Relaxed point defects in Cu2InGaTe2Se2 (C2)

Each is one defect in a periodic cell, named by the atoms that it adds and removes. Nearby atoms may have rearranged, and its site needn't be the most stable one. Unless it was free, the lattice is the bulk crystal's, which may come from another functional.

One interstitial Be atom (BeCu12Ga6In6Se12Te12), relaxed in r2SCAN+rVV10:
49
Lattice="4.1806 -5.8718 8.353 4.1806 5.8718 8.353 -8.3229 0 8.346" pbc="T T T"
In 0.001 0.084 4.077
Se -3.402 -1.023 5.89
Cu 1.894 3.141 6.231
Ga 2.288 -2.859 6.299
Se 0.238 -1.325 6.365
Be -1.807 -0.381 7.037
In -5.034 -0.858 8.002
Te 1.898 1.637 8.295
Cu 4.181 -5.833 8.364
In 4.071 -0.094 8.371
Cu -0.126 0.108 8.414
Te 2.221 -4.206 8.495
Te -2.21 1.593 8.465
Se 4.236 4.439 10.301
Ga -2.124 -2.731 10.442
Cu 2.045 -2.503 10.383
Se -0.061 -1.337 10.364
Ga 2.146 3.128 10.419
Se -4.121 -1.331 10.52
Se 0.055 4.428 10.478
Se 4.236 -1.468 10.575
Cu -2.019 3.148 10.556
Cu 0.164 -5.715 12.205
Te 2.031 -4.033 12.39
Cu 4.205 -0.075 12.513
Cu -4.07 0.058 12.527
Te 2.319 1.627 12.55
Te 6.117 1.615 12.507
Te -1.884 -4.276 12.556
In -0.019 0.128 12.584
Te -6.051 1.637 12.561
Te -2.203 1.818 12.72
Se -4.091 -1.416 14.449
Cu -2.034 -2.677 14.539
Se 4.08 -1.426 14.499
Cu 2.407 3.142 14.62
Ga 2.038 -2.772 14.693
Se 0.003 -1.39 14.73
Se -4.437 4.472 14.784
Ga -2.294 3.246 15.017
Te -2.148 -4.223 16.57
Te 1.916 1.673 16.631
Cu 0 -0.05 16.722
In 4.16 0.035 16.662
Te -2.031 1.458 16.918
Ga -2.004 -2.805 18.742
Se 0.078 -1.453 18.682
Cu -1.966 3.186 18.843
In 0.038 -0.037 20.907

One interstitial Be atom (BeCu12Ga6In6Se12Te12, charge +1, atomic moments summing to 0.6 μB), loosely relaxed in r2SCAN+rVV10:
49
Lattice="4.1806 -5.8718 8.353 4.1806 5.8718 8.353 -8.3229 0 8.346" pbc="T T T"
In -0.011 -0.012 3.988
Ga 2.236 -2.763 6.119
Cu 2.094 3.122 6.265
Se 0.125 -1.452 6.388
Te 2.167 -4.199 8.326
Be -0.069 -2.664 8.298
In -4.198 0.03 8.305
Te 1.91 1.568 8.285
Cu -0.016 -0.135 8.383
Te -1.905 1.592 8.362
Se 4.15 4.392 10.148
Cu 2.091 -2.677 10.387
Se -0.084 -1.485 10.351
Ga 2.108 3.067 10.408
Cu -2.047 3.156 10.375
Se -4.215 -1.379 10.544
Se 4.189 -1.419 10.512
Ga -2.217 -2.767 10.575
Se 0.038 4.402 10.574
Te 1.917 -4.229 12.395
Te -2.226 1.643 12.415
Te 6.116 1.614 12.382
Cu 4.182 -0.063 12.491
Cu -4.171 0.007 12.495
Te -6.096 1.656 12.537
Cu 0.028 5.806 12.521
Te -1.922 -4.295 12.631
In 0.039 0.066 12.637
Te 2.306 1.65 12.595
Se 4.208 -1.479 14.429
Se -4.068 -1.392 14.444
Se 0.062 4.425 14.485
Ga 2.137 -2.819 14.56
Cu -2.03 -2.696 14.613
Ga -2.049 3.123 14.559
Cu 2.19 3.17 14.659
Se -4.157 4.416 14.68
Se 0.075 -1.475 14.751
Te -2.273 -4.231 16.626
Cu -0.007 -0.064 16.647
In 4.198 -0.168 16.676
In -4.111 0.032 16.667
Te -1.859 1.65 16.702
Te 2.02 1.656 16.708
Se 0.064 -1.437 18.6
Cu -2.078 3.186 18.723
Ga -2.04 -2.747 18.761
In 0.017 -0.045 20.825
Cu 0.013 -0.043 24.957

One interstitial Be atom (BeCu32Ga16In16Se32Te32, charge +2), relaxed in r2SCAN+rVV10:
129
Lattice="-8.3229 -11.7436 8.346 8.3229 -11.7436 -8.346 8.3484 -11.7436 8.3554" pbc="T T T"
Se 8.282 -13.157 -6.379
Te 6.101 -10.1 -4.259
In 4.163 -17.587 -4.165
Te 10.247 -15.96 -4.219
In 12.459 -17.61 -4.126
Te 6.391 -15.96 -4.103
Se 8.329 -19.017 -2.199
Se 4.164 -13.141 -2.218
Cu 2.086 -20.291 -2.078
Ga 6.264 -20.343 -2.07
Cu 10.397 -20.316 -2.057
Ga 2.107 -14.485 -2.113
Cu 6.253 -14.415 -2.084
Cu 2.09 -8.519 -2.073
Se 4.176 -19.025 -1.963
Se 8.34 -13.147 -1.958
Se 4.197 -7.267 -1.971
Se 12.496 -19.051 -1.936
Te 1.931 -21.834 -0.058
Te 6.104 -15.959 -0.068
Te 1.938 -10.08 -0.064
In 4.167 -23.448 -0.004
In 12.515 -23.444 0.015
Te 10.256 -21.859 -0.033
In 0.004 -17.587 0.001
Cu 4.186 -17.639 0
In 8.342 -17.576 0.004
Cu 12.497 -17.641 0.009
Te 2.248 -15.969 0.022
Cu 8.344 -11.763 0.006
In 4.172 -11.713 -0.008
Cu 4.112 -5.914 -0.014
Cu 0.01 -0.03 0.003
Te 6.426 -21.86 0.055
Te 14.755 -21.838 0.075
Te 10.58 -15.96 0.075
Te 6.412 -10.09 0.068
Te 2.252 -4.2 0.074
Se 4.189 -19.044 1.948
Se 0.005 -13.182 1.939
Se 8.21 -24.92 2.015
Se 12.515 -19.02 1.979
Cu 2.124 -14.419 2.029
Se 8.346 -13.151 1.967
Se 4.194 -7.253 1.978
Cu 2.04 -26.167 2.104
Ga 14.559 -26.24 2.107
Cu 10.378 -26.146 2.1
Ga 2.106 -20.369 2.092
Cu -2.063 -20.287 2.081
Cu 6.289 -20.304 2.075
Ga 10.427 -20.334 2.089
Ga -2.101 -14.485 2.116
Ga 6.277 -14.491 2.076
Ga 2.103 -8.587 2.067
Se 12.475 -24.897 2.2
Se 4.094 -24.845 2.24
Se 0.032 -19.026 2.2
Se 8.358 -19.011 2.211
Se 4.198 -13.149 2.188
Se 0.021 -7.264 2.204
Ga 6.084 -26.232 2.26
Te 1.964 -15.993 4.026
In -0.021 -11.563 3.974
Te 10.261 -27.709 4.1
Te 6.084 -21.801 4.124
In 4.222 -17.603 4.137
Te 10.291 -15.958 4.115
Cu 4.19 -11.742 4.128
Te 6.124 -10.082 4.107
Te -2.289 -10.043 4.107
Cu 8.346 -29.391 4.211
In 0.009 -23.478 4.176
Cu 4.166 -23.486 4.227
Cu 12.52 -23.517 4.166
Te 2.23 -21.827 4.249
Te 10.631 -21.794 4.248
In -4.144 -17.575 4.17
Cu 0.005 -17.636 4.153
Cu 8.364 -17.634 4.182
Te 6.437 -15.956 4.23
Cu -4.159 -11.791 4.212
Te 2.269 -10.062 4.233
Cu -0.005 -5.893 4.178
Te 6.393 -27.742 4.33
In 8.364 -23.33 4.325
Te -1.899 -15.943 4.276
Se -0.009 -19.055 6.09
Ga 2.283 -14.483 6.093
Se 4.273 -13.097 6.116
Se 8.332 -30.779 6.163
Se 4.162 -24.894 6.166
Ga -2.089 -20.404 6.248
Se 8.334 -19.007 6.154
Se -4.087 -13.178 6.172
Ga 6.258 -32.122 6.27
Ga 2.084 -26.235 6.277
Cu 6.235 -26.162 6.324
Cu 2.102 -20.288 6.27
Ga 6.251 -20.326 6.289
Ga -6.192 -14.496 6.251
Cu -1.928 -14.399 6.323
Cu 6.33 -14.421 6.254
Se 0.178 -13.121 6.317
Se 8.351 -24.919 6.393
Se 4.162 -18.985 6.379
Se 8.409 -13.154 6.392
Te 6.109 -27.712 8.334
Cu 8.35 -23.504 8.344
Te 1.948 -21.83 8.289
Te 2.11 -15.868 8.339
Te 6.082 -15.938 8.283
Be -0.045 -14.333 8.281
In 4.184 -23.457 8.363
Te 6.417 -21.822 8.419
In 0.019 -17.785 8.353
Cu 4.194 -17.628 8.366
In 8.34 -17.571 8.357
Te -2.117 -15.909 8.37
Cu 0.017 -11.85 8.362
Se 4.154 -19.001 10.318
Cu 2.115 -26.16 10.44
Cu -2.06 -20.29 10.431
Cu 6.26 -20.256 10.424
Ga 2.13 -20.408 10.461
Se 4.196 -24.879 10.578
Se 0.047 -19.058 10.615
In 0.022 -23.481 12.524
Te 2.259 -21.855 12.621
